Relaxed point defects in HfZrO4 (P21212)

Each is one defect in a periodic cell, named by the atoms that it adds and removes. Nearby atoms may have rearranged, and its site needn't be the most stable one. Unless it was free, the lattice is the bulk crystal's, which may come from another functional.

O in place of one Zr atom (Hf16O65Zr15, charge -2), loosely relaxed in r2SCAN:
96
Lattice="-9.8898 0 5.7366 -9.8898 0 -5.7366 0 -10.4584 5.7366" pbc="T T T"
O -8.762 -0.97 -3.716
Zr -9.901 -2.645 -3.281
Zr -7.476 -0.014 -2.433
O -11.28 -1.725 -2.075
O -8.515 -3.578 -2.036
O -6.315 -1.749 -2.031
O -11.236 -4.273 -0.87
O -6.252 -4.383 -0.838
O -8.531 -1.122 -0.824
O -13.508 -0.926 -0.805
O -3.553 -0.894 -0.827
O -8.546 -6.174 -0.732
Hf -7.393 -2.722 -0.386
Hf -12.333 -2.561 -0.396
Hf -10.007 -5.279 0.375
Hf -4.891 -5.264 0.381
Hf -14.845 -5.233 0.389
Hf -14.844 -0.026 0.403
Hf -4.922 -0.024 0.39
Hf -9.875 -10.338 0.493
O -11.262 -6.727 0.745
O -10.922 -1.619 0.71
O -8.584 -8.878 0.822
O -6.039 -6.942 0.802
O -13.715 -3.537 0.786
O -3.806 -3.548 0.796
O -1.058 -1.766 0.761
O -15.968 -1.717 0.794
O -6.047 -1.743 0.784
O -8.71 -3.652 0.871
O -11.126 -9.71 1.892
O -11.08 -4.172 1.927
O -8.732 -0.862 1.949
O -3.837 -6.16 2.009
O -13.773 -6.094 2.034
O -6.038 -4.377 2.03
O -1.127 -4.36 1.995
O -15.958 -4.337 2.015
O -13.717 -0.921 2.02
O -3.85 -0.922 2.031
O -6.026 -9.598 2.059
O -9.152 -6.034 2.312
Zr -14.849 -7.85 2.442
Zr -9.862 -2.533 2.381
Zr -4.972 -7.871 2.492
Zr -14.859 -2.615 2.459
Zr -4.944 -2.616 2.469
O -9.873 -7.152 2.947
Zr -12.352 -5.148 3.15
Zr -12.322 -10.405 3.213
Zr -17.317 -5.273 3.24
Zr -2.499 -5.222 3.25
Zr -7.431 -5.192 3.321
O -6.447 -7.016 3.626
O -11.259 -1.72 3.645
O -3.548 -8.746 3.651
O -13.395 -8.64 3.662
O -16.205 -6.968 3.681
O -1.389 -6.908 3.71
O -13.463 -3.507 3.674
O -8.539 -3.48 3.689
O -3.583 -3.507 3.703
O -6.336 -1.738 3.684
O -10.949 -6.643 3.823
O -8.651 -9.16 4.222
O -1.286 -9.492 4.843
O -16.125 -9.552 4.891
O -11.29 -9.543 4.927
O -6.195 -9.532 4.904
O -3.684 -6.171 4.861
O -13.387 -6.138 4.89
O -11.246 -4.275 4.892
O -6.32 -4.317 4.895
O -8.55 -0.914 4.892
O -8.457 -6.116 5.013
Hf -7.456 -7.893 5.32
Hf -2.469 -7.851 5.34
Hf -12.325 -2.593 5.332
Hf -7.491 -2.583 5.338
Hf -17.307 -7.884 5.368
Hf -12.375 -7.888 5.36
Hf -9.723 -10.314 5.953
Hf -9.941 -5.274 6.09
O -13.713 -8.767 6.54
O -3.839 -8.766 6.529
O -6.06 -6.942 6.532
O -8.777 -3.587 6.532
O -11.02 -6.97 6.562
O -8.668 -8.718 6.731
O -10.957 -9.566 7.701
O -6.018 -9.594 7.771
O -8.848 -6.128 7.811
Zr -9.905 -7.869 8.269
Zr -7.423 -10.455 9.002
Zr -12.315 -10.445 8.95
O -8.507 -8.743 9.478

O in place of one Zr atom (Hf16O65Zr15, charge -4), loosely relaxed in r2SCAN:
96
Lattice="-9.8898 0 5.7366 -9.8898 0 -5.7366 0 -10.4584 5.7366" pbc="T T T"
O -8.861 -0.896 -3.673
Zr -9.951 -2.625 -3.288
O -8.504 -3.504 -2.073
O -6.3 -1.7 -2.051
O -11.3 -1.702 -2.041
O -8.548 -6.154 -0.836
O -6.295 -4.323 -0.81
O -11.18 -4.234 -0.843
O -13.509 -0.933 -0.772
O -8.539 -0.933 -0.825
O -3.538 -0.892 -0.772
Hf -12.306 -2.623 -0.364
Hf -7.398 -2.595 -0.446
Hf -9.828 -10.355 0.437
Hf -14.823 -5.248 0.4
Hf -4.932 -5.206 0.415
Hf -4.927 -0.018 0.427
Hf -9.83 -5.242 0.49
O -0.98 -1.915 0.691
O -8.5 -8.942 0.775
O -5.998 -6.928 0.82
O -11.245 -6.538 0.798
O -13.694 -3.533 0.81
O -3.814 -3.491 0.809
O -8.773 -3.393 0.774
O -15.972 -1.673 0.822
O -6.065 -1.724 0.809
O -10.986 -1.611 0.786
O -11.176 -8.793 1.52
O -11.534 -10.256 1.571
O -8.636 -5.936 1.921
O -1.105 -4.384 2.046
O -15.929 -4.323 2.041
O -10.96 -4.184 2.028
O -13.715 -0.91 2.047
O -8.764 -0.805 2.024
O -5.974 -9.545 2.083
O -13.779 -6.115 2.061
O -3.807 -6.089 2.061
O -6.026 -4.349 2.058
O -3.96 -0.889 2.148
Zr -14.879 -7.821 2.448
Zr -4.862 -7.826 2.51
Zr -14.817 -2.625 2.497
Zr -4.953 -2.648 2.515
Zr -9.822 -2.546 2.462
Zr -7.484 -10.365 3.24
Zr -12.234 -5.319 3.181
Zr -17.327 -5.228 3.239
Zr -7.452 -5.287 3.269
Zr -12.467 -10.421 3.4
Zr -2.439 -5.255 3.363
O -13.505 -8.69 3.727
O -3.519 -8.731 3.742
O -6.293 -6.976 3.708
O -16.213 -6.928 3.697
O -13.432 -3.528 3.674
O -8.498 -3.492 3.708
O -3.557 -3.515 3.732
O -11.264 -1.704 3.656
O -6.326 -1.726 3.718
O -1.341 -6.951 3.778
O -8.499 -8.854 3.885
O -11.277 -6.845 3.863
O -1.206 -9.511 4.762
O -16.113 -9.521 4.916
O -11.272 -9.542 4.917
O -3.602 -6.175 4.943
O -13.513 -6.102 4.942
O -11.208 -4.325 4.907
O -6.248 -4.273 4.942
O -8.546 -0.934 4.917
O -6.244 -9.573 4.953
O -8.491 -6.12 4.978
Hf -7.452 -7.894 5.288
Hf -12.311 -7.745 5.293
Hf -12.328 -2.645 5.281
Hf -17.286 -7.813 5.391
Hf -7.424 -2.631 5.359
Hf -2.334 -7.89 5.516
Hf -9.842 -10.385 6.079
Hf -9.905 -5.269 6.131
Hf -14.834 -10.419 6.2
O -3.895 -8.738 6.535
O -13.678 -8.749 6.577
O -8.752 -8.725 6.616
O -11.021 -6.938 6.634
O -6.084 -6.911 6.556
O -8.72 -3.609 6.573
O -10.985 -9.546 7.722
O -6.067 -9.562 7.775
O -8.812 -6.151 7.8
Zr -9.895 -7.869 8.285
Zr -12.329 -10.423 8.988
Zr -7.396 -10.447 9.047
O -8.469 -8.725 9.461

O in place of one Zr atom (Hf16O65Zr15, charge -6), loosely relaxed in r2SCAN:
96
Lattice="-9.8898 0 5.7366 -9.8898 0 -5.7366 0 -10.4584 5.7366" pbc="T T T"
O -8.859 -1.041 -3.698
Zr -9.992 -2.677 -3.362
O -8.53 -3.499 -2.119
O -11.313 -1.757 -2.061
O -6.367 -1.698 -2.12
O -3.666 -0.954 -0.869
O -8.536 -6.012 -0.819
O -11.243 -4.301 -0.789
O -6.281 -4.296 -0.841
O -13.504 -0.923 -0.775
O -8.557 -0.926 -0.842
Hf -7.452 -2.589 -0.486
Hf -12.336 -2.602 -0.37
O -9.874 -7.991 0.147
Hf -14.856 -5.281 0.425
Hf -4.997 -5.279 0.392
Hf -9.825 -10.188 0.572
Hf -9.948 -5.414 0.57
O -8.798 -3.473 0.737
O -1.138 -1.761 0.746
O -6.111 -6.958 0.842
O -13.714 -3.569 0.783
O -3.856 -3.531 0.754
O -15.981 -1.669 0.791
O -6.064 -1.708 0.763
O -10.964 -1.616 0.755
O -8.083 -9.287 1.186
O -11.593 -6.442 1.182
O -11.097 -9.705 1.998
O -8.67 -6.002 1.957
O -1.177 -4.438 2.003
O -15.998 -4.293 2.011
O -10.935 -4.187 2.05
O -13.678 -0.971 1.998
O -3.859 -0.906 2.047
O -8.727 -0.814 2.007
O -3.849 -6.091 2.059
O -6.043 -4.348 2.052
O -5.78 -9.633 2.201
O -13.957 -6.078 2.173
Zr -4.953 -2.628 2.42
Zr -9.816 -2.546 2.417
Zr -4.863 -7.85 2.538
Zr -14.927 -7.834 2.54
Zr -14.84 -2.624 2.499
Zr -7.529 -10.326 3.083
Zr -12.247 -5.364 3.104
Zr -12.349 -10.428 3.265
Zr -7.448 -5.279 3.27
Zr -17.345 -5.246 3.266
Zr -2.495 -5.245 3.379
Zr -7.389 -0.008 3.371
O -13.433 -3.565 3.612
O -11.283 -1.738 3.617
O -13.456 -8.699 3.706
O -6.301 -6.971 3.722
O -8.483 -3.486 3.671
O -3.583 -3.499 3.695
O -6.315 -1.754 3.701
O -3.469 -8.688 3.752
O -16.305 -6.978 3.759
O -1.346 -6.929 3.823
O -8.547 -8.894 3.948
O -11.18 -6.729 4.049
O -1.435 -9.748 4.933
O -16.157 -9.509 4.948
O -6.224 -9.535 4.941
O -13.563 -6.166 4.933
O -11.243 -4.274 4.89
O -8.549 -0.919 4.94
O -11.288 -9.565 4.973
O -3.604 -6.187 4.97
O -8.495 -6.129 4.971
O -6.294 -4.308 4.966
Hf -7.46 -7.91 5.279
Hf -12.329 -7.796 5.291
Hf -12.358 -2.626 5.258
Hf -7.471 -2.631 5.371
Hf -2.171 -7.885 5.543
Hf -17.595 -7.842 5.536
Hf -10.011 -5.354 6.038
Hf -9.814 -10.372 6.076
Hf -4.91 -10.421 6.135
Hf -14.825 -10.423 6.172
O -8.85 -3.631 6.471
O -3.774 -8.754 6.581
O -13.676 -8.738 6.583
O -6.099 -6.968 6.584
O -8.743 -8.705 6.657
O -11.072 -6.999 6.699
O -10.94 -9.564 7.806
O -6.04 -9.6 7.795
O -8.843 -6.134 7.783
Zr -9.886 -7.843 8.294
Zr -12.358 -10.439 9
O -8.498 -8.759 9.505

O in place of one Zr atom (Hf16O65Zr15, charge +1, atomic moments summing to 2.5 μB), loosely relaxed in r2SCAN:
96
Lattice="-9.8898 0 5.7366 -9.8898 0 -5.7366 0 -10.4584 5.7366" pbc="T T T"
O -8.764 -0.909 -3.755
Zr -9.898 -2.576 -3.246
Zr -7.392 -0.089 -2.527
Zr -12.419 -0.013 -2.414
O -8.533 -3.488 -2.014
O -11.291 -1.728 -2.009
O -6.329 -1.711 -2.033
O -8.576 -0.893 -0.873
O -8.549 -6.16 -0.758
O -11.244 -4.325 -0.814
O -6.317 -4.28 -0.798
O -13.516 -0.937 -0.803
O -3.613 -0.913 -0.817
Hf -12.366 -2.624 -0.397
Hf -7.486 -2.636 -0.351
Hf -9.82 -10.384 0.302
Hf -10.013 -5.316 0.392
Hf -14.797 -5.227 0.413
Hf -4.96 -5.238 0.391
Hf -14.858 -0.006 0.41
Hf -9.917 -0.017 0.392
O -8.614 -8.902 0.667
O -11.164 -6.857 0.808
O -6.088 -6.925 0.834
O -13.696 -3.545 0.845
O -3.832 -3.526 0.805
O -15.985 -1.687 0.844
O -11.005 -1.739 0.812
O -6.104 -1.679 0.799
O -1.148 -1.639 0.827
O -8.743 -3.649 0.879
O -11.123 -9.89 1.847
O -6.052 -9.564 2.032
O -13.754 -6.119 2.044
O -3.851 -6.139 2.013
O -15.948 -4.319 2.038
O -6.037 -4.335 2.045
O -1.102 -4.299 2.038
O -13.744 -0.915 2.027
O -8.772 -0.932 1.974
O -3.914 -0.844 2.033
O -10.949 -4.37 2.063
O -8.727 -6.491 2.237
Zr -14.843 -7.849 2.487
Zr -4.96 -7.841 2.492
Zr -14.832 -2.626 2.477
Zr -9.877 -2.632 2.487
Zr -4.934 -2.597 2.456
O -9.27 -7.712 2.64
Zr -2.49 -5.234 3.24
Zr -7.393 -0.027 3.216
Zr -17.324 -5.212 3.277
Zr -12.381 -5.222 3.251
Zr -7.321 -5.183 3.368
O -8.514 -8.427 3.506
O -3.601 -8.762 3.69
O -13.379 -8.659 3.671
O -16.196 -6.905 3.696
O -1.376 -6.933 3.687
O -13.454 -3.519 3.714
O -8.515 -3.539 3.733
O -3.578 -3.509 3.704
O -11.271 -1.726 3.701
O -6.312 -1.74 3.703
O -6.264 -6.913 3.786
O -11.164 -6.828 3.917
O -16.111 -9.545 4.84
O -1.32 -9.502 4.833
O -8.544 -0.963 4.833
O -11.271 -9.561 4.922
O -6.413 -9.507 4.875
O -13.508 -6.155 4.927
O -3.612 -6.14 4.903
O -11.246 -4.311 4.928
O -6.277 -4.296 4.936
O -8.489 -6.09 4.987
Hf -17.281 -7.855 5.3
Hf -2.472 -7.848 5.345
Hf -12.377 -2.603 5.33
Hf -12.382 -7.858 5.387
Hf -7.386 -7.758 5.426
Hf -7.431 -2.59 5.353
Hf -4.994 -10.431 6.094
Hf -9.897 -5.198 6.154
O -8.814 -8.747 6.464
O -3.886 -8.735 6.514
O -11.03 -6.894 6.548
O -13.735 -8.776 6.562
O -6.076 -6.883 6.605
O -8.785 -3.499 6.559
O -11.005 -9.56 7.728
O -6.085 -9.519 7.703
O -8.805 -6.127 7.785
Zr -9.894 -7.857 8.212
Zr -12.368 -10.453 8.983
O -8.484 -8.757 9.365

O in place of one Zr atom (Hf16O65Zr15, charge -1, atomic moments summing to 0.9 μB), loosely relaxed in r2SCAN:
96
Lattice="-9.8898 0 5.7366 -9.8898 0 -5.7366 0 -10.4584 5.7366" pbc="T T T"
O -8.778 -0.946 -3.697
Zr -9.897 -2.622 -3.253
O -11.291 -1.706 -2.07
O -8.517 -3.576 -2.022
O -6.335 -1.726 -2.033
O -11.248 -4.255 -0.883
O -6.244 -4.362 -0.828
O -8.549 -1.089 -0.822
O -13.528 -0.91 -0.804
O -3.539 -0.911 -0.808
O -8.538 -6.164 -0.735
Hf -7.399 -2.703 -0.39
Hf -12.365 -2.537 -0.409
Hf -10.021 -5.252 0.319
Hf -4.887 -5.267 0.385
Hf -14.823 -5.229 0.405
Hf -14.873 -0.034 0.41
Hf -4.919 -0.016 0.387
Hf -9.877 -10.322 0.5
O -11.2 -6.765 0.702
O -10.942 -1.646 0.726
O -8.596 -8.859 0.838
O -6.039 -6.939 0.811
O -3.793 -3.557 0.8
O -13.699 -3.537 0.81
O -1.053 -1.766 0.775
O -15.978 -1.726 0.797
O -6.045 -1.736 0.781
O -8.71 -3.661 0.866
O -11.118 -9.666 1.903
O -3.821 -6.184 1.989
O -13.747 -6.097 2.037
O -6.017 -4.384 2.041
O -15.944 -4.341 2.03
O -1.12 -4.349 2.012
O -11.036 -4.249 1.956
O -13.732 -0.918 2.025
O -8.745 -0.877 1.962
O -3.85 -0.908 2.026
O -6.04 -9.59 2.066
O -9.096 -6.182 2.27
Zr -14.846 -7.85 2.446
Zr -9.862 -2.555 2.375
Zr -4.983 -7.874 2.512
Zr -14.894 -2.591 2.461
Zr -4.945 -2.599 2.459
O -9.859 -7.23 2.796
Zr -12.325 -10.389 3.204
Zr -2.522 -5.21 3.24
Zr -12.407 -5.086 3.183
Zr -12.321 -0.006 3.227
Zr -7.494 -10.431 3.308
Zr -17.305 -5.269 3.262
Zr -7.376 -5.169 3.361
O -10.849 -6.783 3.585
O -11.264 -1.752 3.645
O -3.556 -8.763 3.661
O -13.386 -8.624 3.677
O -16.188 -6.96 3.697
O -6.437 -7.006 3.656
O -1.402 -6.901 3.674
O -13.473 -3.49 3.678
O -8.547 -3.501 3.698
O -3.6 -3.5 3.705
O -6.349 -1.735 3.677
O -8.658 -9.076 4.183
O -1.289 -9.499 4.841
O -16.14 -9.55 4.896
O -11.309 -9.549 4.939
O -6.22 -9.524 4.92
O -3.678 -6.166 4.86
O -13.352 -6.146 4.88
O -11.243 -4.342 4.89
O -6.319 -4.322 4.906
O -8.555 -0.9 4.898
O -8.495 -6.123 4.989
Hf -7.452 -7.884 5.349
Hf -2.469 -7.859 5.321
Hf -12.304 -2.6 5.348
Hf -7.503 -2.559 5.322
Hf -17.311 -7.877 5.376
Hf -12.423 -7.927 5.417
Hf -9.754 -10.329 5.982
Hf -9.902 -5.231 6.155
O -3.838 -8.755 6.53
O -10.972 -6.975 6.466
O -6.059 -6.925 6.55
O -13.74 -8.788 6.573
O -8.757 -3.554 6.556
O -8.671 -8.748 6.737
O -10.983 -9.554 7.701
O -6.014 -9.59 7.775
O -8.835 -6.129 7.815
Zr -9.907 -7.873 8.263
Zr -7.432 -10.443 8.995
O -8.512 -8.73 9.48

O in place of one Zr atom (Hf16O65Zr15, charge -3, atomic moments summing to 0.9 μB), loosely relaxed in r2SCAN:
96
Lattice="-9.8898 0 5.7366 -9.8898 0 -5.7366 0 -10.4584 5.7366" pbc="T T T"
Hf -9.738 -0.032 -5.448
O -8.771 -0.96 -3.762
Zr -9.923 -2.607 -3.274
O -8.505 -3.501 -2.072
O -6.306 -1.701 -2.053
O -11.279 -1.715 -2.019
O -8.584 -6.182 -0.877
O -11.193 -4.274 -0.851
O -6.312 -4.321 -0.806
O -13.494 -0.943 -0.766
O -8.564 -0.928 -0.844
O -3.563 -0.899 -0.806
Hf -12.301 -2.651 -0.362
Hf -7.405 -2.581 -0.445
Hf -14.831 -5.26 0.414
Hf -4.95 -5.209 0.414
Hf -9.84 -5.269 0.479
O -8.624 -8.941 0.75
O -6.023 -6.932 0.805
O -11.2 -6.646 0.756
O -13.689 -3.547 0.812
O -3.809 -3.494 0.791
O -8.775 -3.412 0.766
O -15.932 -1.686 0.794
O -6.052 -1.696 0.802
O -1.073 -1.737 0.763
O -10.997 -1.631 0.809
O -8.612 -5.99 1.871
O -6.005 -9.543 2.05
O -11.713 -8.904 1.953
O -3.819 -6.095 2.039
O -15.935 -4.316 2.036
O -1.099 -4.338 2.016
O -10.948 -4.228 2.028
O -13.71 -0.886 2.05
O -8.746 -0.839 2
O -10.815 -9.911 2.115
O -13.767 -6.136 2.055
O -6.005 -4.324 2.054
O -3.828 -0.86 2.067
Zr -14.873 -7.829 2.485
Zr -4.886 -7.831 2.489
Zr -14.818 -2.607 2.489
Zr -9.817 -2.569 2.461
Zr -4.914 -2.622 2.47
Zr -7.496 -10.368 3.224
Zr -12.259 -5.3 3.202
Zr -7.447 -5.293 3.223
Zr -17.315 -5.225 3.254
Zr -2.44 -5.227 3.303
Zr -7.368 0 3.26
Zr -12.462 -10.443 3.437
O -3.536 -8.733 3.722
O -16.238 -6.951 3.701
O -6.302 -6.975 3.696
O -1.38 -6.969 3.714
O -13.423 -3.491 3.675
O -8.468 -3.51 3.678
O -3.541 -3.496 3.703
O -11.215 -1.67 3.699
O -6.27 -1.72 3.695
O -13.611 -8.743 3.835
O -11.335 -6.882 3.818
O -8.499 -8.844 3.856
O -8.5 -1.01 4.828
O -6.249 -9.557 4.926
O -16.18 -9.541 4.933
O -13.521 -6.085 4.934
O -8.5 -6.109 4.94
O -3.618 -6.147 4.901
O -11.202 -4.294 4.901
O -6.235 -4.31 4.931
O -11.303 -9.54 4.983
O -1.318 -9.529 4.992
Hf -7.458 -7.879 5.266
Hf -12.343 -7.744 5.307
Hf -7.356 -2.678 5.337
Hf -12.336 -2.621 5.289
Hf -17.338 -7.831 5.397
Hf -2.42 -7.818 5.416
Hf -4.933 -10.457 6.124
Hf -9.856 -10.403 6.107
Hf -9.886 -5.242 6.112
Hf -14.833 -10.405 6.171
O -3.896 -8.715 6.516
O -8.747 -3.559 6.526
O -13.682 -8.751 6.602
O -8.751 -8.73 6.603
O -11.007 -6.919 6.601
O -6.084 -6.923 6.56
O -6.032 -9.574 7.766
O -10.946 -9.549 7.803
O -8.793 -6.111 7.767
Zr -9.861 -7.829 8.247
Zr -12.343 -10.43 9
O -8.513 -8.778 9.458

O in place of one Zr atom (Hf16O65Zr15, charge -5, atomic moments summing to 0.9 μB), loosely relaxed in r2SCAN:
96
Lattice="-9.8898 0 5.7366 -9.8898 0 -5.7366 0 -10.4584 5.7366" pbc="T T T"
O -8.839 -1.035 -3.685
Zr -9.981 -2.68 -3.334
O -8.524 -3.519 -2.109
O -11.31 -1.741 -2.07
O -6.35 -1.707 -2.089
O -3.644 -0.93 -0.853
O -8.537 -6.062 -0.818
O -11.234 -4.274 -0.814
O -6.284 -4.32 -0.832
O -8.552 -0.982 -0.841
O -13.516 -0.936 -0.789
Hf -7.435 -2.62 -0.466
Hf -12.327 -2.586 -0.369
O -9.592 -8.187 0.241
Hf -14.865 -5.254 0.431
Hf -4.971 -5.254 0.405
Hf -4.943 -0.001 0.4
Hf -9.929 -5.336 0.532
Hf -9.827 -10.271 0.56
O -8.809 -3.471 0.738
O -1.113 -1.757 0.739
O -10.954 -1.589 0.736
O -6.086 -6.945 0.841
O -13.714 -3.556 0.784
O -3.846 -3.515 0.767
O -15.978 -1.688 0.794
O -6.072 -1.72 0.782
O -11.492 -6.511 1.064
O -8.089 -9.231 1.251
O -11.135 -9.7 1.945
O -8.713 -5.955 1.967
O -1.176 -4.422 2.007
O -15.977 -4.308 2.029
O -10.979 -4.165 2.024
O -13.682 -0.954 2.008
O -3.868 -0.902 2.047
O -8.731 -0.81 1.986
O -13.9 -6.099 2.134
O -3.847 -6.098 2.07
O -6.043 -4.34 2.055
O -5.843 -9.645 2.182
Zr -9.84 -2.522 2.402
Zr -4.9 -7.855 2.512
Zr -14.921 -7.836 2.524
Zr -14.832 -2.621 2.499
Zr -4.941 -2.629 2.456
Zr -12.244 -5.348 3.124
Zr -7.531 -10.362 3.179
Zr -12.348 -10.413 3.257
Zr -17.347 -5.253 3.26
Zr -7.469 -5.268 3.262
Zr -7.404 -0.012 3.331
Zr -2.478 -5.256 3.376
O -13.432 -3.553 3.628
O -11.277 -1.708 3.629
O -13.471 -8.695 3.7
O -3.502 -8.683 3.739
O -6.357 -7.003 3.695
O -8.5 -3.465 3.663
O -3.575 -3.521 3.702
O -6.319 -1.746 3.705
O -16.282 -6.979 3.759
O -1.307 -6.933 3.891
O -11.204 -6.749 4.015
O -8.632 -8.994 4.084
O -1.414 -9.643 4.92
O -6.244 -9.539 4.941
O -13.559 -6.148 4.931
O -11.245 -4.274 4.889
O -8.549 -0.904 4.937
O -11.313 -9.558 4.966
O -16.162 -9.52 4.955
O -3.636 -6.199 4.958
O -8.511 -6.13 4.97
O -6.305 -4.307 4.963
Hf -7.471 -7.891 5.296
Hf -12.342 -7.79 5.291
Hf -12.355 -2.616 5.264
Hf -7.473 -2.629 5.362
Hf -17.465 -7.864 5.466
Hf -2.343 -7.868 5.525
Hf -9.784 -10.325 6.018
Hf -10.005 -5.336 6.055
Hf -14.823 -10.447 6.173
O -8.843 -3.622 6.482
O -3.841 -8.751 6.571
O -13.7 -8.744 6.579
O -6.11 -6.948 6.586
O -8.729 -8.69 6.689
O -11.085 -6.981 6.699
O -10.947 -9.556 7.781
O -6.043 -9.598 7.795
O -8.851 -6.125 7.788
Zr -9.895 -7.847 8.292
Zr -12.348 -10.42 8.992
O -8.476 -8.744 9.458

Hf in place of one O atom (Hf17O63Zr16, charge +2), loosely relaxed in r2SCAN:
96
Lattice="-9.8898 0 5.7366 -9.8898 0 -5.7366 0 -10.4584 5.7366" pbc="T T T"
Hf -9.906 -0.063 -5.441
O -8.799 -0.834 -3.743
Zr -9.849 -2.517 -3.185
O -8.512 -3.535 -2.02
O -11.288 -1.689 -2.015
O -6.327 -1.691 -2.045
O -13.525 -0.912 -0.855
O -8.585 -0.947 -0.896
O -11.298 -4.3 -0.768
O -6.273 -4.291 -0.837
O -3.542 -0.918 -0.818
O -8.498 -6.156 -0.741
Hf -12.407 -2.6 -0.395
Hf -7.413 -2.607 -0.404
Hf -9.91 -5.246 0.334
Hf -14.821 -5.258 0.428
Hf -4.94 -5.198 0.399
Hf -14.845 -0.01 0.387
O -10.972 -6.967 0.744
O -8.758 -8.807 0.781
O -8.786 -3.539 0.778
O -3.759 -3.542 0.825
O -15.986 -1.709 0.784
O -11.016 -1.652 0.779
O -6.048 -1.681 0.773
O -1.081 -1.733 0.8
O -6.117 -6.865 0.888
O -13.689 -3.565 0.865
O -11.11 -9.625 1.879
O -6.031 -4.223 1.923
O -8.724 -0.832 1.923
O -6.043 -9.55 1.994
O -13.744 -6.19 1.982
O -3.87 -6.108 2.037
O -15.922 -4.349 2.042
O -13.743 -0.916 1.993
O -3.842 -0.87 1.98
O -10.964 -4.307 2.083
O -1.097 -4.261 2.158
Zr -9.917 -8.051 2.336
Zr -9.845 -2.448 2.339
Zr -4.894 -7.872 2.448
Zr -4.913 -2.555 2.441
Zr -14.859 -7.881 2.457
Zr -14.874 -2.605 2.463
Zr -12.403 -10.451 3.245
Zr -7.408 -10.433 3.243
Zr -12.364 -0.04 3.229
Zr -7.081 -5.264 3.267
Zr -17.265 -5.237 3.301
Zr -12.557 -5.191 3.279
Zr -2.523 -5.217 3.303
Hf -9.819 -5.318 3.5
O -11.203 -6.926 3.632
O -8.573 -3.592 3.625
O -3.562 -8.782 3.687
O -13.447 -8.711 3.684
O -8.54 -8.718 3.696
O -16.18 -6.958 3.746
O -1.386 -6.92 3.705
O -3.612 -3.496 3.734
O -6.342 -1.75 3.675
O -11.229 -1.744 3.69
O -6.254 -7.038 3.755
O -13.509 -3.456 3.754
O -11.218 -9.492 4.833
O -1.299 -9.522 4.818
O -8.559 -0.968 4.839
O -16.161 -9.551 4.892
O -6.343 -9.551 4.923
O -13.507 -6.155 4.913
O -3.612 -6.166 4.915
O -6.278 -4.309 4.941
O -8.582 -6.094 5.013
O -11.182 -4.396 4.971
Hf -17.267 -7.85 5.347
Hf -2.475 -7.867 5.318
Hf -12.352 -7.836 5.325
Hf -12.33 -2.619 5.337
Hf -7.432 -2.628 5.318
Hf -7.436 -7.851 5.354
Hf -9.883 -10.405 6.04
Hf -4.938 -10.454 6.074
O -13.702 -8.756 6.514
O -3.849 -8.755 6.513
O -8.801 -8.738 6.545
Hf -9.893 -5.212 6.475
O -11.041 -6.932 6.589
O -6.117 -6.916 6.573
O -8.741 -3.51 6.6
O -11.005 -9.603 7.709
O -6.042 -9.578 7.729
O -8.803 -6.187 7.898
Zr -9.936 -7.933 8.276
Zr -7.38 -10.453 8.982
O -8.498 -8.759 9.456

Hf in place of one O atom (Hf17O63Zr16, charge +4), loosely relaxed in r2SCAN:
96
Lattice="-9.8898 0 5.7366 -9.8898 0 -5.7366 0 -10.4584 5.7366" pbc="T T T"
Hf -9.97 -0.229 -5.237
O -8.801 -0.917 -3.706
Zr -9.865 -2.664 -3.119
Zr -12.354 -0.034 -2.481
Zr -7.365 -0.002 -2.531
O -6.311 -1.728 -2.005
O -8.55 -3.651 -1.91
O -11.202 -1.686 -1.911
O -8.55 -0.976 -0.884
Hf -9.853 -7.849 -0.841
O -11.206 -4.346 -0.792
O -6.301 -4.339 -0.789
O -13.482 -0.969 -0.807
O -3.593 -0.881 -0.789
O -8.552 -6.299 -0.657
Hf -12.376 -2.668 -0.365
Hf -7.388 -2.624 -0.384
Hf -9.956 -0.154 0.299
Hf -14.894 -5.214 0.418
Hf -4.892 -5.138 0.427
Hf -5.012 -0.082 0.413
Hf -14.77 -0.027 0.409
Hf -9.838 -5.044 0.541
O -10.966 -6.967 0.68
O -13.72 -3.567 0.873
O -8.706 -3.468 0.938
O -3.805 -3.493 0.88
O -11.055 -1.763 0.894
O -15.961 -1.657 0.871
O -6.094 -1.731 0.869
O -6.004 -6.796 0.952
O -1.227 -1.764 0.965
O -6.167 -9.381 1.852
O -13.666 -6.264 1.912
O -10.944 -9.575 2.049
O -3.756 -6.132 2.015
O -1.042 -4.339 2.035
O -8.847 -0.888 2.021
O -8.824 -6.121 2.076
O -15.933 -4.376 2.086
O -10.987 -4.306 2.062
O -6.014 -4.314 2.073
O -3.885 -0.897 2.067
O -13.759 -0.849 2.087
Zr -14.892 -7.893 2.497
Zr -4.89 -7.79 2.507
Zr -14.849 -2.616 2.495
Zr -9.906 -7.844 2.555
Zr -9.91 -2.562 2.614
Zr -4.94 -2.613 2.568
Zr -12.435 -5.215 3.233
Zr -2.417 -5.218 3.243
Zr -7.459 -0.031 3.229
Zr -17.294 -5.282 3.284
Zr -7.415 -5.203 3.266
O -8.458 -8.748 3.61
O -1.299 -7.031 3.63
O -11.342 -6.931 3.629
O -13.497 -8.785 3.711
O -6.28 -6.909 3.733
O -13.49 -3.489 3.744
O -3.515 -3.532 3.722
O -6.373 -1.709 3.72
O -3.564 -8.708 3.805
O -16.209 -6.996 3.829
O -8.575 -3.547 3.817
O -11.221 -1.581 3.847
O -6.25 -9.559 4.839
O -16.11 -9.601 4.853
O -11.248 -9.51 4.905
O -8.535 -6.173 4.922
O -13.545 -6.125 4.862
O -3.665 -6.111 4.872
O -11.249 -4.251 4.875
O -6.298 -4.267 4.941
O -8.58 -0.901 4.926
O -1.31 -9.409 5.049
Hf -12.444 -7.839 5.252
Hf -7.351 -7.849 5.264
Hf -12.411 -2.602 5.356
Hf -7.404 -2.574 5.37
Hf -16.912 -7.932 5.522
Hf -2.804 -7.775 5.489
Hf -9.833 -5.076 6.045
O -8.767 -8.866 6.371
O -11.041 -6.814 6.375
O -3.9 -8.86 6.647
O -13.714 -8.743 6.569
O -6.091 -6.94 6.583
O -8.742 -3.459 6.622
Zr -9.911 -7.841 7.642
O -11.017 -9.581 7.72
O -6.143 -9.552 7.732
O -8.78 -6.113 7.737
Zr -12.375 -10.42 9.013
O -8.592 -8.684 9.362
